Relaxed structures: amorphous Si50Al40B10 oxynitride with 32% N

A learned potential made each cell by melting and quenching, and DFT then relaxed it at 0 K.

A cell of the glass, with its volume free (Al16B4N20O42Si21), relaxed in r2SCAN+rVV10:
103
Lattice="10.6487 0 0 0 10.6487 0 0 0 10.6487" pbc="T T T"
N 10.211 8.395 0.092
Si 3.991 8.68 0.141
O 5.393 7.866 0.163
O 1.941 3.031 0.272
Si 4.987 1.017 0.43
O 4.13 10.279 0.45
O 6.551 0.542 0.531
O 0.68 0.119 0.697
O 7.898 4.222 0.812
Si 9.527 4.251 0.787
B 7.307 5.465 0.896
N 9.976 5.831 1.188
Si 2.692 6.38 1.243
Al 3.154 3.53 1.328
N 3.905 5.227 1.303
O 3.171 7.951 1.356
Si 10.347 9.443 1.373
O 4.516 2.123 1.587
N 9.088 10.604 1.617
Si 7.427 10.352 1.698
O 10.056 3.075 1.755
O 7.134 8.779 1.797
Al 10.324 1.299 1.965
O 6.717 6.003 2.043
O 1.745 5.969 2.58
N 0.349 8.429 2.61
Al 5.074 5.526 2.676
Al 10.563 6.609 2.739
O 6.733 0.305 3.025
O 2.864 3.181 3.035
Al 6.748 7.596 2.967
Si 4.342 2.622 3.308
N 5.462 3.909 3.476
O 8.273 4.203 3.52
N 10.542 1.623 3.728
O 5.099 7.162 3.657
O 2.618 9.975 3.671
Al 9.873 3.364 3.803
Si 1.406 8.907 3.903
O 7.993 7.614 4.186
N 4.591 1.332 4.337
Si 6.929 3.799 4.294
N 0.081 5.508 4.275
Si 1.783 5.902 4.33
Si 6.203 0.849 4.402
N 2.175 7.522 4.611
O 7.246 2.169 4.663
O 0.389 9.716 4.9
Al 3.202 0.287 5.044
Si 0.263 0.699 5.099
Al 3.923 7.886 5.079
O 2.537 4.91 5.35
N 9.598 3.506 5.686
O 6.492 10.571 5.658
O 6.676 4.413 5.817
Si 10.012 5.088 5.793
Si 8.091 7.528 5.783
N 1.743 1.169 5.877
Al 8.533 2.149 6.037
O 3.788 9.501 6.061
N 9.585 0.734 6.222
O 8.879 6.18 6.216
O 4.399 6.928 6.445
O 6.642 7.566 6.453
O 8.955 8.673 6.565
Al 2.276 4.654 7.064
B 5.559 7.003 7.093
Al 6.14 0.678 7.188
O 4.544 1.416 7.218
O 7.145 2.233 7.209
Si 9.149 10.148 7.183
Si 6.663 3.828 7.339
N 0.344 5.181 7.289
Si 1.802 1.381 7.54
O 1.282 7.439 7.926
Al 3.681 9.614 7.906
O 7.69 10.549 7.947
N 2.515 2.98 8.016
O 5.191 3.815 8.004
B 0.315 6.5 7.96
O 7.802 4.475 8.232
Si 4.202 2.556 8.32
O 3.001 5.581 8.324
O 5.536 9.934 8.289
O 5.688 6.63 8.413
N 2.337 0.071 8.461
Al 9.41 4.884 8.498
O 10.063 9.816 8.535
B 6.856 9.58 8.564
O 0.453 1.665 8.67
N 9.903 6.598 8.98
Si 2.499 6.947 8.982
N 3.396 8.329 9.236
Al 9.24 8.359 9.245
N 7.446 8.52 9.212
Al 0.809 0.006 9.488
Al 1.144 3.117 9.455
Si 6.397 7.29 9.705
O 4.658 1.927 9.761
O 10.149 3.942 9.866
O 7.318 6.174 10.401
N 1.692 6.417 10.471
Si 0.032 6.782 10.602

A cell of the glass, with its volume free (Al17B4N19O41Si19), relaxed in r2SCAN+rVV10:
100
Lattice="10.5772 0 0 0 10.5772 0 0 0 10.5772" pbc="T T T"
Si 4.989 2.847 0.086
Al 9.207 7.536 0.16
N 9.366 9.307 0.272
O 0.988 2.323 0.437
Al 6.167 6.711 0.463
Al 7.546 9.37 0.52
Al 2.203 9.95 0.715
O 8.786 2.512 0.968
O 7.587 7.645 0.965
N 3.68 2.619 1.21
O 10.282 6.62 1.24
O 6.19 10.229 1.215
Si 9.74 4.995 1.342
O 2.1 8.276 1.324
N 6.099 2.816 1.415
O 8.042 4.942 1.359
O 4.856 6.631 1.489
Si 2.051 2.196 1.63
Si 7.64 3.346 1.693
N 1.917 0.508 2.19
Al 3.518 7.401 2.193
Si 0.939 7.453 2.178
Si 4.799 2.592 2.519
N 2.016 6.24 2.691
N 10.342 4.406 2.785
O 2 3.229 2.944
Al 5.7 10.204 2.876
N 0.111 8.66 3.008
N 4.159 9.013 3.147
O 4.645 1.085 3.25
Si 1.408 4.751 3.328
O 7.737 3.295 3.424
Al 0.469 10.497 3.44
O 9.671 1.183 3.504
Al 3.146 0.037 3.672
O 5.094 3.669 3.692
O 7.211 10.437 3.685
Al 9.563 3.067 3.903
O 8.154 7.673 4.037
Si 9.667 8.124 4.304
Si 8.516 0.344 4.491
Si 6.488 3.916 4.518
B 4.55 8.747 4.552
O 1.702 0.309 4.715
O 1.599 4.893 4.939
O 5.401 7.859 4.972
N 9.577 9.685 5.072
N 6.865 5.395 5.172
O 10.473 7.03 5.151
Al 6.99 7.216 5.268
O 4.005 9.815 5.313
N 10.035 3.377 5.59
N 8.234 1.364 5.747
N 6.331 3.153 6.07
Si 0.848 4.107 6.159
Al 1.794 1.039 6.351
O 3.684 1.488 6.358
Si 6.841 1.654 6.609
Al 0.801 7.001 6.625
O 5.836 0.418 6.732
N 1.868 2.877 6.712
Si 6.682 4.706 6.74
Si 9.996 9.784 6.737
O 0.11 0.736 6.926
Al 9.555 2.182 6.854
Si 4.263 10.449 6.858
B 3.222 2.67 7.018
O 2.505 6.859 7.004
N 7.261 7.734 7.08
O 0.349 5.306 7.304
O 5.327 5.333 7.408
N 0.384 8.621 7.376
O 2.651 10.388 7.506
O 8.67 9.973 7.64
O 4.772 9.135 7.81
N 7.906 4.99 7.87
O 3.969 3.258 7.965
O 7.556 1.752 8.142
Si 6.209 8.498 8.237
Si 7.64 6.601 8.321
B 2.737 6.83 8.349
O 9.882 3.018 8.445
Si 4.388 4.703 8.538
Al 9.648 4.826 8.544
Al 1.703 9.221 8.453
Si 8.036 0.322 8.752
O 3.21 5.675 8.963
O 9.1 6.681 9.21
O 2.432 7.85 9.188
N 6.297 7.124 9.301
N 6.817 9.852 9.377
O 9.42 0.787 9.678
O 5.235 1.623 9.681
O 5.17 4.296 9.934
O 0.953 10.115 9.945
Al 5.262 0.002 10.239
Al 10.028 2.596 10.214
B 10.144 10.221 10.181
O 10.082 4.495 10.384
O 3.705 10.024 10.536

A cell of the glass, with its volume free (Al16B4N20O42Si21), relaxed in r2SCAN+rVV10:
103
Lattice="10.7281 0 0 0 10.7281 0 0 0 10.7281" pbc="T T T"
O 5.571 8.498 0.218
B 8.61 9.907 0.303
O 3.833 4.239 0.489
B 4.381 5.505 0.464
O 2.578 1.907 0.827
O 7.546 2.063 0.778
Al 7.207 7.856 0.803
Si 5.671 10.08 0.774
Al 2.907 0.074 0.94
Si 0.345 9.379 0.946
O 9.732 10.256 1.114
Si 8.534 5.22 1.287
O 1.125 5.506 1.374
N 7.331 9.852 1.357
O 4.827 6.246 1.471
O 6.981 4.422 1.635
O 0.312 7.887 1.615
O 1.54 10.156 1.669
O 4.374 10.31 1.686
Al 3.591 3.08 1.924
Si 6.797 2.76 2.011
O 5.218 2.507 2.141
N 7.913 6.645 2.092
O 9.466 4.27 2.23
Si 1.007 6.742 2.463
Al 4.011 6.357 3.048
Si 7.874 9.741 2.966
O 3.64 4.589 3.077
Al 6.705 5.632 3.112
O 2.443 7.051 3.088
O 9.189 8.665 3.115
N 7.715 2.585 3.428
O 2.238 2.871 3.351
O 6.491 9.105 3.575
Si 8.922 3.738 3.686
O 10.694 6.327 3.735
Al 8.915 6.978 3.801
B 2.689 4.059 3.882
N 5.444 6.392 4.112
N 8.624 0 4.178
N 8.076 5.14 4.36
O 10.346 3.466 4.537
Al 7.383 1.235 4.622
B 5.806 9.71 4.643
N 5.686 0.394 4.696
Si 9.529 9.374 4.662
O 1.567 0.897 4.95
Al 1.166 2.552 4.874
N 2.089 4.512 5.097
O 0.351 9.404 5.073
Al 0.26 5.289 5.242
N 8.799 8.05 5.388
Si 5.538 7.063 5.648
N 5.467 8.803 5.73
Si 1.447 10.317 5.863
O 2.815 9.433 6.034
O 4.2 2.415 6.117
Si 8.04 5.258 6.145
Si 5.394 1.271 6.154
N 7.021 1.822 6.281
O 9.645 5.377 6.296
Si 2.676 5.602 6.335
N 3.836 6.793 6.255
O 1.193 6.282 6.541
N 6.976 6.57 6.569
O 1.224 2.618 6.869
Si 8.193 7.859 6.95
Si 3.365 8.266 7.066
Al 2.981 2.842 7.233
O 7.732 4.108 7.228
Si 5.716 9.447 7.325
N 0.915 0.012 7.451
N 5.049 0.279 7.497
O 9.494 1.998 7.478
Si 7.913 2.519 7.474
O 3.015 4.621 7.633
O 7.299 9.103 7.626
Si 0.278 1.539 7.79
Al 0.487 7.107 7.999
N 9.43 7.446 8.048
O 1.974 8.224 8.032
N 4.652 8.437 8.22
Al 1.594 9.793 8.894
O 7.297 2.297 8.95
N 3.324 2.489 9.027
Al 4.361 0.804 9.101
O 0.637 1.68 9.418
Al 3.248 4.452 9.424
O 1.016 6.215 9.416
Al 5.374 7.407 9.52
Al 8.752 6.99 9.635
O 4.283 5.956 9.85
O 2.935 10.612 9.826
O 8.373 0.078 9.954
O 6.98 6.735 9.97
Si 7.252 1.22 10.141
Si 1.953 2.346 10.072
O 1.493 3.965 10.148
O 0.603 9.145 10.103
N 5.698 0.54 10.304
Si 0.454 5.314 10.611
N 9.462 5.485 10.615
O 8.653 8.449 10.66

A cell of the glass, with its volume free (Al17B4N19O41Si19), relaxed in r2SCAN+rVV10:
100
Lattice="10.5723 0 0 0 10.5723 0 0 0 10.5723" pbc="T T T"
N 5.789 4.441 0.176
O 3.013 8.093 0.198
Si 4.571 5.675 0.345
O 3.156 4.93 0.398
O 7.379 6.704 0.391
Si 7.342 5.015 0.484
O 0.864 4.527 0.615
N 6.13 9.285 0.871
Si 2.471 0.67 1.184
Al 9.823 4.544 1.24
O 9.302 8.441 1.287
Al 10.382 9.908 1.252
Al 4.886 2.371 1.477
Al 6.298 7.589 1.456
N 1.473 1.981 1.661
O 6.603 2.215 1.729
Al 2.088 3.741 1.73
O 4.931 6.488 1.738
Si 2.574 8.43 1.734
N 1.595 9.775 1.674
N 4.067 0.78 1.768
N 9.377 2.943 1.977
O 7.562 4.67 2.083
O 3.784 3.516 2.299
Al 5.174 10.07 2.327
Si 0.011 1.915 2.444
O 9.971 6.063 2.432
Si 7.77 3.031 2.496
O 3.965 8.687 2.629
O 9.868 0.332 2.703
O 2.179 7.077 2.702
Si 9.145 7.502 2.653
O 7.502 7.573 2.851
N 1.445 4.185 3.497
Al 0.966 5.985 3.577
Al 4.06 7.078 3.554
N 6.359 9.682 3.738
B 6.495 8.277 3.803
O 9.836 8.049 3.968
O 7.683 2.684 4.072
Al 3.62 3.679 4.059
B 10.102 0.601 4.18
N 0.165 1.85 4.164
O 5.678 7.319 4.201
O 5.055 2.813 4.402
O 3.614 5.502 4.426
Si 1.058 3.109 4.784
O 2.589 2.52 5.214
Si 6.455 2.764 5.168
O 9.735 10.425 5.192
Al 6.628 10.255 5.425
N 1.151 6.106 5.457
O 3.428 7.72 5.459
Al 9.483 8.771 5.548
O 6.572 4.319 5.698
O 8.898 5.751 5.786
Si 2.818 6.173 5.78
O 3.036 10.174 5.998
N 6.503 1.361 6.149
O 7.78 8.906 6.095
O 0.514 3.483 6.282
Al 2.641 1.19 6.442
Si 10.343 6.219 6.498
Si 7.493 5.319 6.551
Si 3.842 8.911 6.578
O 10.182 7.811 6.769
N 5.493 9.425 6.817
O 3.54 5.601 7.055
N 6.518 6.612 7.166
Si 6.793 8.287 7.332
Al 5.507 0.754 7.53
O 1.157 1.232 7.532
O 3.874 1.516 7.726
Si 0.778 2.864 7.781
O 7.891 4.336 7.792
Al 5.013 5.777 7.964
O 3.552 8.288 8.048
N 10.317 5.462 8.067
O 5.24 4.04 8.362
O 9.954 2.881 8.592
N 2.12 3.365 8.716
Si 9.193 4.331 8.719
O 1.334 9.16 8.803
B 0.247 6.552 8.938
N 7.335 8.722 8.948
N 1.659 6.555 9.073
Al 0.924 0.177 9.223
O 5.923 0.503 9.211
Si 3.161 2.067 9.179
Si 2.397 8.052 9.216
B 5.264 3.683 9.626
O 4.757 6.508 9.559
O 9.965 7.315 9.62
Al 1.89 4.894 9.729
Si 6.382 9.733 9.893
N 2.463 0.82 10.019
O 4.465 2.613 10.121
Al 8.516 7.908 10.155
O 10.123 0.075 10.298
N 8.757 4.621 10.309

A cell of the glass, with its volume free (Al15B4N19O40Si20), relaxed in r2SCAN+rVV10:
98
Lattice="10.3452 0 0 0 10.3452 0 0 0 10.3452" pbc="T T T"
Al 5.956 1.328 0.024
Si 1.597 1.646 0.192
O 2.723 4.949 0.161
N 2 0.034 0.265
Al 1.071 8.894 0.266
O 4.75 10.329 0.338
Al 5.327 8.623 0.417
O 9.743 9.655 0.567
O 0.188 1.77 1.041
N 3.052 2.143 0.973
Al 1.354 5.903 1.015
Si 3.386 0.433 1.146
O 5.355 4.424 1.121
O 6.841 8.891 1.246
Al 3.604 3.805 1.284
O 4.08 7.754 1.285
O 9.009 4.189 1.473
O 5.85 1.88 1.635
N 1.398 7.696 1.699
Si 9.852 0.482 1.788
N 8.292 0.702 2.395
Si 2.991 8.245 2.381
O 3.231 9.877 2.495
N 1.016 4.863 2.561
Si 7.319 9.61 2.603
N 3.692 4.724 2.845
Si 9.674 4.794 2.842
Si 5.37 4.971 2.765
O 6.142 6.359 2.826
Al 10.123 7.87 2.95
O 0.202 9.82 2.936
O 9.128 6.346 2.986
O 8.351 8.483 3.248
Al 5.93 1.619 3.341
B 8.563 1.539 3.558
O 6.165 3.803 3.554
Si 2.253 4.62 3.701
N 6.131 10.094 3.672
O 9.878 1.808 3.757
Al 7.419 7.013 3.856
O 3.117 7.727 3.913
O 4.417 1.658 4.155
O 9.166 4.128 4.205
O 7.524 2.023 4.34
O 2.132 3.006 4.363
N 0.54 8.053 4.643
Al 7.517 3.841 4.687
Si 0.379 9.734 4.655
B 5.801 9.4 4.858
Al 0.702 2.105 5.03
O 1.444 0.486 5.057
N 2.202 5.593 5.112
O 7.248 5.642 5.089
Si 1.999 7.313 5.064
O 6.533 8.11 5.096
Si 3.559 2.414 5.192
O 4.187 3.877 5.489
O 9.35 10.17 5.537
N 5.085 9.664 6.082
Si 3.404 5.089 6.227
Si 6.326 5.569 6.433
O 4.758 6.034 6.418
O 2.321 7.648 6.593
N 0.607 2.745 6.716
O 6.651 3.953 6.685
N 3.297 1.767 6.762
Si 8.714 0.296 6.923
Al 6.247 8.416 6.88
O 8.202 1.886 7.117
Si 4.168 0.233 7.244
O 6.97 6.732 7.376
Si 2.088 2.786 7.545
N 7.558 9.596 7.595
Al 6.617 2.513 7.748
N 2.778 4.429 7.718
Al 9.894 2.351 8.131
Si 2.412 8.218 8.124
N 5.599 0.957 8.185
N 3.22 9.631 8.184
O 9.754 0.445 8.253
B 6.732 0.115 8.447
O 3.207 6.934 8.853
Si 3.362 5.37 9.019
N 0.871 8.096 8.985
O 1.413 2.365 9.058
O 4.976 5.072 9.079
Al 7.274 6.997 9.121
O 8.866 7.776 9.233
O 5.951 8.126 9.193
O 9.215 3.462 9.252
Al 8.842 9.601 9.343
B 10.195 7.151 9.356
O 6.4 2.961 9.504
O 7.376 0.357 9.689
Si 6.145 4.494 10.038
N 7.505 5.425 9.957
N 10.302 5.917 10.096
Si 9.053 4.72 10.259
